Tetragonal PdGaIn4 from first principles

This crystal was built from PdZnIn4 (P4/mmm; itself a constructed crystal) by replacing Zn by Ga.

How was it computed?
Structure relaxed by r2SCAN in our DFT code. Relaxed separately: PBEsol (our DFT code).

Computing times, on virtual CPUs of a shared AMD EPYC server
Method | k-points | One run
r2SCAN (our DFT code) | 8×8×5 | 46 s on 1 CPU
PBEsol (our DFT code) | 8×8×5 | 33 s on 1 CPU
rSCAN (GPAW) | 8×8×5 | not given
HSE06 (our DFT code) | 7×7×4 | 44 s on 4 CPUs
One run is the wall time to compute the 6-atom cell from scratch, at fixed geometry with those k-points, plus any analysis of its bands, orbitals and charges, which differs between methods.

The plasma energy is the unscreened one, from the bands' slopes on the Fermi surface, which was sampled on a fine grid of its own, and not on the k-mesh. It is not the plasmon's energy, which is shifted by transitions between bands. Among metals that have been measured, Drude fits to optical data mostly come within 10% of such values for simple and noble metals. They are up to about 40% lower for transition metals and their compounds, and lower still for strongly correlated ones. The mean over directions is a root mean square. The resistivity is only the part that phonons cause in a perfect, ordered crystal, by the Boltzmann equation with harmonic phonons and no thermal expansion. In tests, half of 74 compounds measured 1.1 to 2 times r2SCAN's value, or 1.2 to 2.1 times PBEsol's, in part from their defects. A quarter measured more, carbides often several times as much, and a few about a third less than was computed. The mean over directions is the inverse of the mean conductivity, and is near a polycrystal's value.

Where are the atoms?
The crystal is tetragonal (P4/mmm). Its primitive cell in POSCAR format:
PdGaIn4
1.0
4.5946 0 0
0 4.5946 0
0 0 6.5681
Ga Pd In
1 1 4
Direct
0.5 0.5 0.5
0 0 0
0 0.5 0.2384
0 0.5 0.7615
0.5 0 0.2384
0.5 0 0.7615

What is known of its stability?
At 0 K, r2SCAN finds no imaginary vibration in a supercell of 108 atoms.

What does the calculation predict?
Property | Method and value
Formation energy (eV/atom) | r2SCAN gives −0.260, PBEsol gives −0.204
Volume per atom (Å³) | r2SCAN gives 23.11, PBEsol gives 22.73
Resistivity from phonons at 300 K (mean over directions), in μΩ cm | r2SCAN gives 10.86, PBEsol gives 10.98
Drude plasma energy (mean over directions), in eV | r2SCAN gives 6.58, PBEsol gives 6.49

It has no band gap in r2SCAN. It has none in HSE06 either.